Crystal record: LiInSnTe3Se (P1)

This crystal was built from AgInSnTe4 (I-4; itself a constructed crystal) by replacing 25% of the Te by Se in an ordered pattern, then replacing Ag by Li.

Structure relaxed by HSE06 in our DFT code. Relaxed separately: r2SCAN (our DFT code) and the machine-learned potential PET-OMAD-S.

Computing times, on virtual CPUs of a shared AMD EPYC server
Method | k-points | One run
HSE06 (our DFT code) | 2×2×3 | 74 s on 1 CPU
r2SCAN (our DFT code) | 5×5×6 | 3.6 min on 1 CPU
rMS-RPBEl (VASP) | 5×5×6 | not given
mBJ (VASP) | 5×5×6 | not given
PBE0-1/3 (our DFT code) | 2×2×3 | 82 s on 1 CPU
PET-OMAD-S | n/a | under 1 s on 1 CPU
One run is the wall time to compute the 7-atom cell from scratch, at fixed geometry with those k-points, plus any analysis of its bands, orbitals and charges, which differs between methods. Semilocal runs correct the energies, forces and stresses of HSE06 (our DFT code) and PBE0-1/3 (our DFT code) for a coarse k-mesh, and a single run's time leaves them out.

Spin-orbit coupling is left out of the properties listed below, though the crystal holds Te. The HSE06 k-mesh is coarse, which can put its gap about 0.05 eV off.

Property | HSE06 | r2SCAN | PET-OMAD-S
Band gap (eV) | 1.86 | 1.40 | n/a
Formation energy (eV/atom) | −0.561 | −0.574 | −0.420
Volume per atom (Å³) | 33.58 | 33.63 | 31.61
Bulk modulus (GPa) | n/a | n/a | 21
Harmonic-mean electron mass (m_e) | n/a | 0.517 | n/a
Harmonic-mean hole mass (m_e) | n/a | 0.36 | n/a

PBE0-1/3 typically makes a semiconductor's gap 1.1 eV too wide. The hybrid PBE0-1/3 in our DFT code disagrees on the band gap, giving 3.09 eV. Local-orbital WC in the program SIESTA disagrees on the band gap, giving 0.83 eV.

At 0 K, HSE06 finds no imaginary vibration at the zone centre.

data_LiInSnTe3Se
_symmetry_space_group_name_H-M 'P1'
_symmetry_Int_Tables_number 1
_cell_length_a 6.209
_cell_length_b 6.305
_cell_length_c 7.397
_cell_angle_alpha 115.07
_cell_angle_beta 113.41
_cell_angle_gamma 90.58
loop_
_atom_site_label
_atom_site_fract_x
_atom_site_fract_y
_atom_site_fract_z
Li1 0.0197 0.022 0.0144
In1 0.2544 0.7382 0.493
Sn1 0.4935 0.4924 0.0019
Se1 0.3907 0.3749 0.255
Te1 0.0941 0.5906 0.7341
Te2 0.8597 0.8967 0.2735
Te3 0.638 0.1351 0.7282